Relaxed structures: Pt6CuSb

In Pt6CuSb, one Sb atom in 4 was replaced by Ge, In or Bi. All runs used one cell of 32 atoms, in which the atoms and the lattice relaxed.

Pt6CuSb (Fm-3m), relaxed in PBEsol:
{"group": "Fm-3m", "cell": {"a": 7.874}, "sites": [["Cu", "4a", 0, 0, 0], ["Pt", "24d", 0, 0.25, 0.25], ["Sb", "4b", 0, 0, 0.5]]}

Pt6CuSb (Fm-3m), relaxed in HSE06:
{"group": "Fm-3m", "cell": {"a": 7.894}, "sites": [["Cu", "4a", 0, 0, 0], ["Pt", "24d", 0, 0.25, 0.25], ["Sb", "4b", 0, 0, 0.5]]}

Ge substituting for Sb in Pt6CuSb (Fm-3m), 1 in 4, relaxed in r2SCAN:
{"group": "Pm-3m", "cell": {"a": 7.885}, "sites": [["Cu", "1a", 0, 0, 0], ["Cu", "3c", 0, 0.5, 0.5], ["Ge", "1b", 0.5, 0.5, 0.5], ["Pt", "12i", 0, 0.2511, 0.2511], ["Pt", "12j", 0.2533, 0.2533, 0.5], ["Sb", "3d", 0, 0, 0.5]]}

Ge substituting for Sb in Pt6CuSb (Fm-3m), 1 in 4, relaxed in PBEsol:
{"group": "Pm-3m", "cell": {"a": 7.844}, "sites": [["Cu", "1a", 0, 0, 0], ["Cu", "3c", 0, 0.5, 0.5], ["Ge", "1b", 0.5, 0.5, 0.5], ["Pt", "12i", 0, 0.2511, 0.2511], ["Pt", "12j", 0.2533, 0.2533, 0.5], ["Sb", "3d", 0, 0, 0.5]]}

Ge substituting for Sb in Pt6CuSb (Fm-3m), 1 in 4, relaxed in HSE06:
{"group": "Pm-3m", "cell": {"a": 7.865}, "sites": [["Cu", "1a", 0, 0, 0], ["Cu", "3c", 0, 0.5, 0.5], ["Ge", "1b", 0.5, 0.5, 0.5], ["Pt", "12i", 0, 0.2512, 0.2512], ["Pt", "12j", 0.2533, 0.2533, 0.5], ["Sb", "3d", 0, 0, 0.5]]}

In substituting for Sb in Pt6CuSb (Fm-3m), 1 in 4, relaxed in r2SCAN:
{"group": "Pm-3m", "cell": {"a": 7.909}, "sites": [["Cu", "1a", 0, 0, 0], ["Cu", "3c", 0, 0.5, 0.5], ["In", "1b", 0.5, 0.5, 0.5], ["Pt", "12i", 0, 0.2499, 0.2499], ["Pt", "12j", 0.25, 0.25, 0.5], ["Sb", "3d", 0, 0, 0.5]]}

In substituting for Sb in Pt6CuSb (Fm-3m), 1 in 4, relaxed in PBEsol:
{"group": "Pm-3m", "cell": {"a": 7.867}, "sites": [["Cu", "1a", 0, 0, 0], ["Cu", "3c", 0, 0.5, 0.5], ["In", "1b", 0.5, 0.5, 0.5], ["Pt", "12i", 0, 0.2499, 0.2499], ["Pt", "12j", 0.25, 0.25, 0.5], ["Sb", "3d", 0, 0, 0.5]]}

In substituting for Sb in Pt6CuSb (Fm-3m), 1 in 4, relaxed in HSE06:
{"group": "Pm-3m", "cell": {"a": 7.89}, "sites": [["Cu", "1a", 0, 0, 0], ["Cu", "3c", 0, 0.5, 0.5], ["In", "1b", 0.5, 0.5, 0.5], ["Pt", "12i", 0, 0.2497, 0.2497], ["Pt", "12j", 0.2496, 0.2496, 0.5], ["Sb", "3d", 0, 0, 0.5]]}

Bi substituting for Sb in Pt6CuSb (Fm-3m), 1 in 4, relaxed in r2SCAN:
{"group": "Pm-3m", "cell": {"a": 7.936}, "sites": [["Bi", "1b", 0.5, 0.5, 0.5], ["Cu", "1a", 0, 0, 0], ["Cu", "3c", 0, 0.5, 0.5], ["Pt", "12i", 0, 0.2493, 0.2493], ["Pt", "12j", 0.2467, 0.2467, 0.5], ["Sb", "3d", 0, 0, 0.5]]}

Bi substituting for Sb in Pt6CuSb (Fm-3m), 1 in 4, relaxed in PBEsol:
{"group": "Pm-3m", "cell": {"a": 7.894}, "sites": [["Bi", "1b", 0.5, 0.5, 0.5], ["Cu", "1a", 0, 0, 0], ["Cu", "3c", 0, 0.5, 0.5], ["Pt", "12i", 0, 0.2493, 0.2493], ["Pt", "12j", 0.247, 0.247, 0.5], ["Sb", "3d", 0, 0, 0.5]]}

Bi substituting for Sb in Pt6CuSb (Fm-3m), 1 in 4, relaxed in HSE06:
{"group": "Pm-3m", "cell": {"a": 7.915}, "sites": [["Bi", "1b", 0.5, 0.5, 0.5], ["Cu", "1a", 0, 0, 0], ["Cu", "3c", 0, 0.5, 0.5], ["Pt", "12i", 0, 0.2493, 0.2493], ["Pt", "12j", 0.2468, 0.2468, 0.5], ["Sb", "3d", 0, 0, 0.5]]}
